Relaxed structures: P21/c MoO2(010) on Fm-3m HfO2(111)

3 cells of MoO2(010) on 7 of HfO2(111), with [201] along [2-31]; the film is strained by −1.4% and −3.5% in the plane and +3.0% along its normal. The learned potential PET-MAD placed the film on the substrate, for up to three pairs of terminations. DFT then relaxed up to 6 Å on each side of the interface, with the rest of the substrate held and the rest of the film rigid, and the same atoms of each slab alone.

The interface (49 Hf, 30 Mo and 158 O atoms), relaxed in r2SCAN+rVV10:
237
Lattice="-1.7812 9.2553 0 -7.1247 -6.1702 0 0 0 46.08" pbc="T T F"
O -7.123 -4.114 6.707
O -5.342 -1.029 6.707
O -1.779 -1.029 6.707
O -7.123 2.056 6.707
O -3.56 2.056 6.707
O -5.342 5.142 6.707
O -1.779 5.141 6.707
Hf -5.346 -3.091 7.505
Hf -7.128 -0.006 7.505
Hf -3.565 -0.006 7.505
Hf -5.346 3.079 7.505
Hf -1.784 3.079 7.505
Hf -3.565 6.164 7.505
Hf -1.784 9.249 7.505
O -7.124 -2.058 8.238
O -3.561 -2.058 8.238
O -5.343 1.027 8.238
O -1.78 1.027 8.238
O -7.124 4.112 8.238
O -3.561 4.112 8.238
O -1.78 7.197 8.238
O -5.343 -3.087 9.639
O -7.125 -0.002 9.639
O -3.562 -0.002 9.639
O -5.343 3.083 9.639
O -1.781 3.083 9.639
O -3.562 6.168 9.639
O -1.781 9.254 9.639
Hf -7.131 -2.059 10.381
Hf -3.568 -2.059 10.381
Hf -5.35 1.026 10.381
Hf -1.787 1.026 10.381
Hf -7.131 4.111 10.381
Hf -3.568 4.111 10.381
Hf -1.787 7.197 10.381
O -7.125 -4.115 11.109
O -5.344 -1.03 11.109
O -1.781 -1.03 11.109
O -7.125 2.055 11.109
O -3.563 2.055 11.109
O -5.344 5.14 11.109
O -1.782 5.14 11.109
O -7.125 -2.057 12.576
O -3.562 -2.057 12.576
O -5.343 1.028 12.576
O -1.781 1.028 12.576
O -7.125 4.114 12.576
O -3.562 4.114 12.576
O -1.781 7.199 12.576
Hf -7.125 -4.114 13.303
Hf -5.343 -1.028 13.303
Hf -1.781 -1.028 13.303
Hf -7.125 2.057 13.303
Hf -3.562 2.057 13.303
Hf -5.343 5.142 13.303
Hf -1.781 5.142 13.303
O -5.343 -3.085 14.031
O -7.125 0 14.031
O -3.562 0 14.031
O 0 0 14.031
O -5.343 3.085 14.031
O -1.781 3.085 14.031
O -3.562 6.17 14.031
O -7.125 -4.114 15.485
O -5.343 -1.028 15.485
O -1.781 -1.028 15.485
O -7.125 2.057 15.485
O -3.562 2.057 15.485
O -5.343 5.142 15.485
O -1.781 5.142 15.485
Hf -5.343 -3.085 16.212
Hf -7.125 0 16.212
Hf -3.562 0 16.212
Hf 0 0 16.212
Hf -5.343 3.085 16.212
Hf -1.781 3.085 16.212
Hf -3.562 6.17 16.212
O -7.125 -2.057 16.939
O -3.562 -2.057 16.939
O -5.343 1.028 16.939
O -1.781 1.028 16.939
O -7.125 4.114 16.939
O -3.562 4.114 16.939
O -1.781 7.199 16.939
O -5.343 -3.085 18.394
O -7.125 0 18.394
O -3.562 0 18.394
O 0 0 18.394
O -5.343 3.085 18.394
O -1.781 3.085 18.394
O -3.562 6.17 18.394
Hf -7.125 -2.057 19.121
Hf -3.562 -2.057 19.121
Hf -5.343 1.028 19.121
Hf -1.781 1.028 19.121
Hf -7.125 4.114 19.121
Hf -3.562 4.114 19.121
Hf -1.781 7.199 19.121
O -7.125 -4.114 19.848
O -5.343 -1.028 19.848
O -1.781 -1.028 19.848
O -7.125 2.057 19.848
O -3.562 2.057 19.848
O -5.343 5.142 19.848
O -1.781 5.142 19.848
O -5.346 1.029 21.235
O -7.06 4.116 21.235
O -3.539 -2.062 21.323
O -3.612 4.165 21.314
O -1.803 7.208 21.312
O -7.107 -2.03 21.374
O -1.801 0.94 21.358
Hf -7.138 2.065 21.922
Hf -5.357 5.181 21.928
Hf -5.378 -1.015 22.049
Hf -7.122 -4.122 22.112
Hf -1.734 -1.006 22.128
Hf -3.554 1.994 22.089
Hf -1.823 5.101 22.056
O -1.853 3.045 22.595
O -5.269 -3.238 22.84
O -3.746 -0.015 22.831
O -7.04 0.158 22.817
O -8.746 3.128 22.794
O -5.357 3.028 22.853
O -3.539 6.211 22.901
O -1.588 4.939 24.122
O -7.28 -3.963 24.224
O -5.52 -1.223 24.248
O -1.831 -0.588 24.205
O -3.355 1.882 24.381
O -8.56 1.305 24.634
O -6.948 3.969 24.813
O -3.514 -2.545 24.925
Hf -3.766 -0.26 25.02
Hf -7.189 -0.181 24.971
Hf -5.161 2.994 24.981
O -3.778 4.44 25.04
Hf -3.27 6.439 25.033
Hf -5.473 -3.14 25.095
Hf -1.861 3.125 25.083
Hf -7.116 -6.034 25.161
O -5.643 1.031 25.317
O -7.127 -2.025 26.101
O -1.087 1.426 26.349
O -1.768 -1.272 26.547
O -1.655 6.065 26.651
O -3.564 0.816 26.83
O -5.382 -4.041 26.985
O -7.885 2.505 27.009
O -5.138 3.171 26.953
O -2.431 3.463 27.028
O -4.408 -1.609 27.091
Mo -2.867 -0.623 27.956
Mo -2.152 1.7 27.985
Mo -6.507 3.623 28.026
Mo -1.068 4.615 27.953
Mo -7.659 0.824 28.128
Mo -4.134 -3.261 28.25
O -0.698 2.785 28.927
O -6.14 1.766 28.983
O -4.295 6.857 28.978
O -6.801 -0.732 29.069
O -1.451 0.228 29.072
O -5.127 4.459 29.203
O -2.351 4.869 29.405
O -4.115 -0.279 29.495
O -3.41 2.284 29.502
O -7.755 3.839 29.516
O -1.67 7.401 29.543
O -5.232 -2.826 29.664
Mo -6.751 -3.892 30.525
Mo -4.892 1.27 30.475
Mo -3.797 4.024 30.523
Mo -3.127 6.347 30.513
Mo -5.591 -1.029 30.582
Mo -0.275 -0.057 30.59
O -7.102 -2.11 31.485
O -1.758 -1.126 31.502
O -5.29 3.009 31.509
O -6.356 0.469 31.588
O -1.037 1.444 31.602
O -4.548 5.544 31.607
O -5.484 -4.196 32
O -3.68 0.941 31.979
O -1.896 6.082 31.979
O -4.432 -1.603 32.1
O -7.989 2.505 32.101
O -2.62 3.518 32.08
Mo -2.918 -0.579 32.997
Mo -6.481 3.535 32.997
Mo -1.137 4.563 32.997
Mo -4.028 -3.367 33.065
Mo -7.591 0.746 33.065
Mo -2.247 1.775 33.065
O -6.104 1.784 34.025
O -0.761 2.812 34.025
O -4.323 6.926 34.025
O -6.854 -0.773 34.111
O -1.511 0.255 34.111
O -5.073 4.369 34.111
O -4.16 -0.253 34.489
O -7.722 3.86 34.489
O -2.378 4.888 34.489
O -5.201 -2.85 34.602
O -3.42 2.292 34.602
O -1.639 7.434 34.602
Mo -6.698 -3.879 35.482
Mo -5.618 -1.076 35.537
Mo -0.274 -0.048 35.537
Mo -4.917 1.263 35.482
Mo -3.837 4.066 35.537
Mo -3.136 6.405 35.482
O -7.103 -2.114 36.56
O -1.759 -1.085 36.56
O -6.357 0.43 36.625
O -1.013 1.459 36.625
O -5.322 3.028 36.56
O -4.576 5.572 36.625
O -5.526 -4.184 37.099
O -3.745 0.958 37.099
O -1.964 6.1 37.099
O -4.521 -1.583 37.174
O -8.083 2.53 37.174
O -2.74 3.559 37.174
Mo -2.941 -0.65 37.942
Mo -6.503 3.463 37.942
Mo -1.16 4.492 37.942
Mo -3.973 -3.353 38.015
Mo -7.535 0.76 38.015
Mo -2.192 1.789 38.015
O -2.975 -2.147 39.132
O -6.538 1.966 39.132
O -1.194 2.995 39.132
O -7.803 -0.525 39.386
O -2.459 0.504 39.386
O -6.022 4.617 39.386

The strained slab of P21/c MoO2(010) alone (30 Mo and 60 O atoms), relaxed in r2SCAN+rVV10:
90
Lattice="-1.7812 9.2553 0 -7.1247 -6.1702 0 0 0 25.92" pbc="T T F"
O -4.245 -2.15 6.77
O -3.334 0.465 6.765
O -7.807 1.963 6.77
O -2.465 2.992 6.77
O -6.897 4.578 6.765
O -1.553 5.607 6.765
Mo -3.377 -0.981 8.034
Mo -6.939 3.132 8.034
Mo -1.596 4.161 8.035
Mo -4.364 -3.531 8.105
Mo -7.926 0.583 8.105
Mo -2.582 1.611 8.105
O -7.099 -1.091 8.748
O -1.755 -0.063 8.748
O -6.235 1.396 8.698
O -0.891 2.424 8.697
O -5.318 4.05 8.748
O -4.454 6.538 8.697
O -4.482 -0.601 9.449
O -8.044 3.512 9.448
O -2.701 4.54 9.449
O -5.54 -3.123 9.505
O -3.759 2.019 9.506
O -1.978 7.161 9.505
Mo -7.086 -4.196 10.458
Mo -6.026 -1.359 10.503
Mo -0.682 -0.33 10.503
Mo -5.304 0.946 10.458
Mo -4.245 3.783 10.503
Mo -3.523 6.088 10.458
O -7.542 -2.395 11.357
O -2.199 -1.367 11.357
O -5.761 2.747 11.357
O -6.817 0.164 11.466
O -1.473 1.192 11.466
O -5.036 5.306 11.466
O -5.906 -4.464 11.925
O -4.125 0.678 11.925
O -2.343 5.819 11.925
O -4.861 -1.871 11.996
O -8.423 2.243 11.996
O -3.079 3.271 11.996
Mo -3.344 -0.847 12.925
Mo -6.907 3.266 12.925
Mo -1.563 4.295 12.925
Mo -4.454 -3.636 12.993
Mo -8.017 0.478 12.993
Mo -2.673 1.506 12.993
O -7.28 -1.042 14.039
O -1.936 -0.013 14.039
O -6.53 1.516 13.953
O -1.186 2.544 13.953
O -5.499 4.1 14.039
O -4.749 6.657 13.953
O -4.585 -0.522 14.417
O -8.148 3.592 14.417
O -2.804 4.62 14.417
O -5.627 -3.118 14.529
O -3.845 2.024 14.529
O -2.064 7.166 14.529
Mo -7.124 -4.147 15.41
Mo -5.343 0.995 15.41
Mo -3.562 6.136 15.41
Mo -6.044 -1.345 15.465
Mo -0.7 -0.316 15.465
Mo -4.263 3.797 15.465
O -7.529 -2.382 16.488
O -2.185 -1.354 16.488
O -5.748 2.76 16.488
O -6.783 0.162 16.552
O -1.439 1.19 16.552
O -5.002 5.304 16.552
O -5.952 -4.452 17.027
O -4.171 0.69 17.027
O -2.39 5.832 17.027
O -4.947 -1.851 17.102
O -8.509 2.262 17.102
O -3.166 3.29 17.102
Mo -4.399 -3.622 17.943
Mo -3.367 -0.919 17.87
Mo -7.961 0.492 17.943
Mo -2.617 1.52 17.943
Mo -6.929 3.195 17.87
Mo -1.586 4.223 17.87
O -3.401 -2.415 19.06
O -6.963 1.698 19.06
O -1.62 2.727 19.06
O -2.885 0.235 19.314
O -6.448 4.349 19.314
O -1.104 5.377 19.314
